Relaxed structures: I4/mmm NbGa3(001) on P63/mmc Ta2GaC(0001)

3 cells of NbGa3(001) on 5 of Ta2GaC(0001), with [110] along [1-100]; the film is strained by +0.4% and −3.4% in the plane and +0.9% along its normal. The learned potential PET-MAD placed the film on the substrate, for up to three pairs of terminations. DFT then relaxed up to 6 Å on each side of the interface, with the rest of the substrate held and the rest of the film rigid, and the same atoms of each slab alone.

The interface (10 C, 37 Ga, 9 Nb and 20 Ta atoms), relaxed in r2SCAN+rVV10:
76
Lattice="0 5.3634 0 -7.7415 -2.6817 0 0 0 38.4" pbc="T T F"
Ga -7.739 -0.894 6.71
Ga -4.643 -0.894 6.71
Ga -6.191 1.788 6.71
Ga -3.094 1.787 6.71
Ga -1.546 4.469 6.71
Ta -6.192 -1.783 8.835
Ta -7.74 0.899 8.835
Ta -4.644 0.899 8.835
Ta -1.547 0.899 8.835
Ta -3.095 3.58 8.835
C -7.739 -2.678 10.071
C -6.191 0.003 10.071
C -3.095 0.003 10.071
C -4.643 2.685 10.071
C -1.546 2.685 10.071
Ta -4.645 -0.89 11.329
Ta -6.193 1.792 11.329
Ta -3.097 1.792 11.329
Ta 0 1.792 11.329
Ta -1.548 4.474 11.329
Ga -6.193 -1.788 13.482
Ga -4.645 0.894 13.482
Ga -1.548 0.894 13.482
Ga -3.097 3.576 13.482
Ga 0 3.576 13.482
Ta -4.648 -0.887 15.639
Ta -6.192 1.793 15.634
Ta -3.104 1.787 15.646
Ta -0.003 1.795 15.631
Ta -1.561 4.467 15.634
C -6.195 0.012 16.877
C -3.08 -0.015 16.875
C -0.003 -0.002 16.853
C -4.664 2.671 16.87
C -1.549 2.696 16.883
Ta -6.22 -1.77 18.108
Ta -4.593 0.827 18.111
Ta -7.733 0.93 18.107
Ta -1.524 0.904 18.097
Ta -3.15 3.506 18.117
Ga -2.638 -0.436 20.286
Ga -0.057 2.101 20.251
Ga -5.222 2.221 20.287
Nb -5.218 -0.499 20.681
Nb -2.638 2.19 20.692
Nb -0.062 4.884 20.727
Ga -6.506 -1.815 22.826
Ga -3.934 0.821 22.82
Ga -6.515 0.866 22.82
Ga -1.35 0.864 22.834
Ga -3.924 3.502 22.827
Ga -1.347 3.543 22.818
Ga -5.219 -0.483 25.008
Ga -2.637 2.202 25.011
Ga -0.058 4.868 25.006
Nb -2.639 -0.478 25.072
Nb -5.218 2.2 25.072
Nb -0.057 2.184 25.083
Ga -6.509 -1.827 27.274
Ga -6.508 0.855 27.273
Ga -3.928 0.855 27.274
Ga -1.347 0.855 27.273
Ga -3.927 3.537 27.273
Ga -1.348 3.536 27.274
Nb -5.219 -0.487 29.386
Nb -2.639 2.194 29.386
Nb -0.058 4.876 29.386
Ga -2.639 -0.486 29.603
Ga -5.22 2.195 29.603
Ga -0.059 2.195 29.603
Ga -6.51 -1.829 31.761
Ga -6.512 0.859 31.768
Ga -3.929 0.853 31.761
Ga -1.351 0.859 31.768
Ga -3.932 3.541 31.768
Ga -1.349 3.535 31.761

The strained slab of I4/mmm NbGa3(001) alone (27 Ga and 9 Nb atoms), relaxed in r2SCAN+rVV10:
36
Lattice="0 5.3634 0 -7.7415 -2.6817 0 0 0 25.6" pbc="T T F"
Ga -2.64 -0.472 7.096
Ga -5.221 2.209 7.101
Ga -0.06 2.211 7.099
Nb -5.221 -0.473 7.617
Nb -2.64 2.21 7.617
Nb -0.06 4.893 7.617
Ga -6.511 -1.813 9.672
Ga -6.511 0.869 9.687
Ga -3.93 0.87 9.672
Ga -1.35 0.87 9.687
Ga -3.93 3.553 9.688
Ga -1.351 3.553 9.672
Ga -5.221 -0.471 11.854
Ga -2.64 2.21 11.855
Ga -0.06 4.892 11.854
Nb -2.64 -0.471 11.951
Nb -5.221 2.211 11.953
Nb -0.06 2.211 11.952
Ga -6.511 -1.812 14.14
Ga -6.51 0.87 14.139
Ga -3.931 0.87 14.14
Ga -1.349 0.87 14.139
Ga -3.93 3.552 14.139
Ga -1.35 3.552 14.14
Nb -5.222 -0.472 16.252
Nb -2.641 2.21 16.252
Nb -0.061 4.891 16.252
Ga -2.642 -0.471 16.469
Ga -5.222 2.211 16.469
Ga -0.061 2.211 16.469
Ga -6.512 -1.813 18.627
Ga -6.515 0.874 18.633
Ga -3.932 0.869 18.627
Ga -1.354 0.874 18.633
Ga -3.934 3.556 18.633
Ga -1.351 3.55 18.627

The interface (10 C, 37 Ga, 9 Nb and 20 Ta atoms), relaxed in r2SCAN+rVV10:
76
Lattice="0 5.3634 0 -7.7415 -2.6817 0 0 0 38.4" pbc="T T F"
Ga -7.739 -0.894 6.758
Ga -4.643 -0.894 6.758
Ga -6.191 1.788 6.758
Ga -3.094 1.787 6.758
Ga -1.546 4.469 6.758
Ta -6.192 -1.783 8.883
Ta -7.74 0.899 8.883
Ta -4.644 0.899 8.883
Ta -1.547 0.899 8.883
Ta -3.095 3.58 8.883
C -7.739 -2.678 10.119
C -6.191 0.003 10.119
C -3.095 0.003 10.119
C -4.643 2.685 10.119
C -1.546 2.685 10.119
Ta -4.645 -0.89 11.377
Ta -6.193 1.792 11.377
Ta -3.097 1.792 11.377
Ta 0 1.792 11.377
Ta -1.548 4.474 11.377
Ga -6.193 -1.788 13.53
Ga -4.645 0.894 13.53
Ga -1.548 0.894 13.53
Ga -3.097 3.576 13.53
Ga 0 3.576 13.53
Ta -7.723 -0.891 15.69
Ta -4.646 -0.909 15.683
Ta -6.218 1.786 15.691
Ta -3.101 1.799 15.671
Ta -1.55 4.455 15.679
C -6.205 -0.008 16.94
C -3.095 -0.023 16.914
C -7.727 2.672 16.938
C -4.639 2.694 16.902
C -1.555 2.693 16.901
Ta -4.633 0.889 18.058
Ta -1.556 0.885 18.054
Ta -6.149 -1.807 18.195
Ta -3.092 3.548 18.244
Ta -0.043 3.555 18.197
Ga -4.444 -0.472 20.388
Ga -1.749 -0.475 20.385
Ga -4.438 2.217 20.417
Ga -1.752 2.214 20.413
Ga -6.972 -0.471 20.499
Ga -6.959 2.209 20.496
Nb -3.098 3.567 22.512
Ga -5.689 -1.801 22.63
Nb -5.657 0.881 22.625
Ga -3.098 0.88 22.595
Nb -0.539 0.882 22.622
Ga -0.507 3.563 22.627
Ga -6.967 -0.465 24.829
Ga -4.386 -0.466 24.826
Ga -1.811 -0.468 24.822
Ga -6.97 2.216 24.831
Ga -4.385 2.216 24.819
Ga -1.809 2.214 24.82
Nb -5.678 -1.806 26.962
Nb -3.097 0.876 26.962
Nb -0.517 3.557 26.962
Ga -5.678 0.876 27.113
Ga -0.517 0.876 27.113
Ga -3.098 3.558 27.113
Ga -6.967 -0.465 29.25
Ga -4.386 -0.464 29.248
Ga -1.806 -0.465 29.25
Ga -6.967 2.218 29.248
Ga -4.386 2.217 29.25
Ga -1.806 2.218 29.248
Nb -5.677 0.876 31.29
Nb -0.516 0.876 31.29
Nb -3.096 3.557 31.29
Ga -5.675 -1.81 31.695
Ga -3.094 0.871 31.695
Ga -0.514 3.553 31.695

The strained slab of I4/mmm NbGa3(001) alone (27 Ga and 9 Nb atoms), relaxed in r2SCAN+rVV10:
36
Lattice="0 5.3634 0 -7.7415 -2.6817 0 0 0 25.6" pbc="T T F"
Ga -6.967 -0.491 7.132
Ga -1.81 -0.487 7.134
Ga -6.968 2.19 7.136
Ga -4.389 2.191 7.149
Ga -1.81 2.195 7.136
Ga -4.389 -0.49 7.158
Ga -5.68 -1.832 9.299
Ga -3.098 0.852 9.3
Ga -0.518 3.532 9.286
Nb -5.679 0.851 9.489
Nb -0.518 0.851 9.482
Nb -3.099 3.533 9.489
Ga -6.969 -0.489 11.649
Ga -1.807 -0.49 11.649
Ga -4.389 -0.49 11.655
Ga -6.969 2.192 11.654
Ga -4.388 2.192 11.65
Ga -1.808 2.192 11.654
Nb -5.679 -1.831 13.819
Nb -3.099 0.851 13.819
Nb -0.518 3.532 13.819
Ga -5.68 0.851 13.969
Ga -0.519 0.851 13.969
Ga -3.099 3.533 13.969
Ga -6.968 -0.49 16.107
Ga -4.388 -0.489 16.104
Ga -1.808 -0.49 16.107
Ga -6.968 2.193 16.104
Ga -4.388 2.192 16.107
Ga -1.807 2.193 16.104
Nb -5.678 0.851 18.147
Nb -0.517 0.851 18.147
Nb -3.098 3.532 18.147
Ga -5.676 -1.835 18.552
Ga -3.096 0.846 18.552
Ga -0.515 3.528 18.552
